Relaxed structures: F-43m ZrCoBi(110) on Pnnm In4Te3(010)

2 cells of ZrCoBi(110) on 1 of In4Te3(010), with [1-10] along [001]; the film is strained by +4.0% and +2.0% in the plane and −2.2% along its normal. The learned potential PET-MAD placed the film on the substrate, for up to three pairs of terminations. DFT then relaxed up to 6 Å on each side of the interface, with the rest of the substrate held and the rest of the film rigid, and the same atoms of each slab alone.

The interface (22 Bi, 22 Co, 24 In, 18 Te and 22 Zr atoms), relaxed in r2SCAN+rVV10:
108
Lattice="4.45 0 0 0 12.8343 0 0 0 61.44" pbc="T T F"
Te 4.448 8.245 6.635
In 4.447 11.348 7.057
In 2.222 8.19 8.394
Te 2.225 10.954 9.415
In 2.232 6.761 10.788
Te 2.233 1.772 11.186
In 4.448 10.904 11.383
Te 0.005 8.155 12.153
In 2.22 4.37 12.308
In 0.011 0.576 12.653
Te 0 4.62 14.18
Te 2.225 10.923 14.492
In 2.225 7.755 14.564
In 0 1.874 15.117
In 0 10.96 16.28
In 2.225 5.079 16.833
Te 2.225 1.911 16.905
Te 0 8.214 17.217
In 0 12.512 18.598
In 2.225 8.41 19.087
Te 0 4.664 19.254
Te 2.225 11.081 20.032
In 0 1.993 20.199
In 2.225 6.095 20.689
Te 2.225 1.797 22.069
Te 0 8.328 22.381
In 0 11.496 22.453
In 2.225 4.543 23.006
In 2.225 8.291 24.17
In 0 1.338 24.722
Te 0 4.506 24.794
Te 2.225 11.037 25.106
In 2.219 7.108 26.717
In 0 10.838 26.924
Te 2.224 1.994 27.246
Te 4.444 8.327 28.185
In 0.001 0.465 28.296
In 2.212 4.751 28.296
Te 4.435 4.703 30.264
In 4.409 12.458 30.931
In 2.2 2.524 31.002
Te 2.193 10.361 31.207
Bi 4.422 7.455 33.181
Zr 4.425 4.187 33.294
Co 2.197 9.094 33.4
Zr 4.422 10.586 33.364
Bi 4.425 1.071 33.454
Co 2.2 2.624 33.491
Co 4.423 5.796 35.375
Zr 2.197 7.446 35.396
Zr 2.199 0.991 35.524
Bi 2.199 4.281 35.46
Bi 2.198 10.657 35.505
Co 4.423 12.189 35.49
Bi 4.423 1.022 37.62
Co 2.198 2.605 37.607
Zr 4.424 4.213 37.584
Bi 4.422 7.422 37.562
Co 2.197 9.012 37.605
Zr 4.423 10.602 37.614
Zr 2.197 1.002 39.729
Bi 2.199 4.231 39.727
Co 4.424 5.805 39.727
Zr 2.197 7.42 39.729
Bi 2.199 10.648 39.727
Co 4.424 12.222 39.727
Bi 4.424 1.023 41.859
Co 2.199 2.596 41.859
Zr 4.422 4.211 41.861
Bi 4.424 7.44 41.859
Co 2.199 9.013 41.859
Zr 4.422 10.628 41.861
Zr 2.197 1.002 43.993
Bi 2.199 4.231 43.992
Co 4.424 5.805 43.991
Zr 2.197 7.42 43.993
Bi 2.199 10.648 43.992
Co 4.424 12.222 43.991
Bi 4.424 1.023 46.124
Co 2.199 2.596 46.124
Zr 4.422 4.211 46.126
Bi 4.424 7.44 46.124
Co 2.199 9.013 46.124
Zr 4.422 10.628 46.126
Zr 2.197 1.002 48.258
Bi 2.199 4.231 48.256
Co 4.424 5.805 48.256
Zr 2.197 7.42 48.258
Bi 2.199 10.648 48.256
Co 4.424 12.222 48.256
Bi 4.422 1.001 50.402
Co 2.197 2.594 50.35
Zr 4.422 4.186 50.353
Bi 4.422 7.418 50.402
Co 2.197 9.012 50.35
Zr 4.422 10.604 50.353
Bi 2.196 4.251 52.446
Bi 2.196 10.668 52.446
Co 4.421 5.745 52.546
Co 4.421 12.162 52.546
Zr 2.196 1.02 52.58
Zr 2.196 7.437 52.58
Co 2.194 2.578 54.413
Co 2.194 8.995 54.413
Zr 4.419 4.17 54.493
Zr 4.419 10.587 54.493
Bi 4.418 0.976 54.841
Bi 4.418 7.393 54.841

The strained slab of F-43m ZrCoBi(110) alone (22 Bi, 22 Co and 22 Zr atoms), relaxed in r2SCAN+rVV10:
66
Lattice="4.45 0 0 0 12.8343 0 0 0 35.84" pbc="T T F"
Bi 4.423 0.927 7.048
Bi 4.423 7.344 7.048
Zr 4.423 4.119 7.428
Zr 4.423 10.537 7.428
Co 2.198 2.616 7.487
Co 2.198 9.033 7.487
Zr 2.198 1.065 9.317
Co 4.423 5.74 9.349
Zr 2.198 7.482 9.317
Co 4.423 12.157 9.349
Bi 2.198 4.295 9.467
Bi 2.198 10.712 9.467
Bi 4.423 1.01 11.494
Co 2.198 2.61 11.55
Zr 4.424 4.187 11.548
Bi 4.423 7.427 11.494
Co 2.198 9.027 11.55
Zr 4.424 10.604 11.548
Zr 2.197 1.014 13.658
Bi 2.199 4.243 13.656
Co 4.425 5.817 13.656
Zr 2.197 7.431 13.658
Bi 2.199 10.66 13.656
Co 4.425 12.234 13.656
Bi 4.424 1.034 15.788
Co 2.2 2.608 15.788
Zr 4.422 4.223 15.79
Bi 4.424 7.452 15.788
Co 2.2 9.025 15.788
Zr 4.422 10.64 15.79
Zr 2.197 1.014 17.923
Bi 2.199 4.243 17.921
Co 4.425 5.817 17.921
Zr 2.197 7.431 17.923
Bi 2.199 10.66 17.921
Co 4.425 12.234 17.921
Bi 4.424 1.034 20.053
Co 2.2 2.608 20.053
Zr 4.422 4.223 20.055
Bi 4.424 7.452 20.053
Co 2.2 9.025 20.053
Zr 4.422 10.64 20.055
Zr 2.197 1.014 22.187
Bi 2.199 4.243 22.185
Co 4.425 5.817 22.185
Zr 2.197 7.431 22.187
Bi 2.199 10.66 22.185
Co 4.425 12.234 22.185
Bi 4.423 1.012 24.331
Co 2.198 2.606 24.279
Zr 4.422 4.198 24.282
Bi 4.423 7.43 24.331
Co 2.198 9.023 24.279
Zr 4.422 10.615 24.282
Bi 2.196 4.262 26.375
Bi 2.196 10.68 26.375
Zr 2.196 1.032 26.509
Co 4.421 5.757 26.475
Zr 2.196 7.449 26.509
Co 4.421 12.174 26.475
Co 2.195 2.59 28.342
Co 2.195 9.007 28.342
Zr 4.42 4.182 28.423
Zr 4.42 10.599 28.423
Bi 4.419 0.988 28.77
Bi 4.419 7.405 28.77
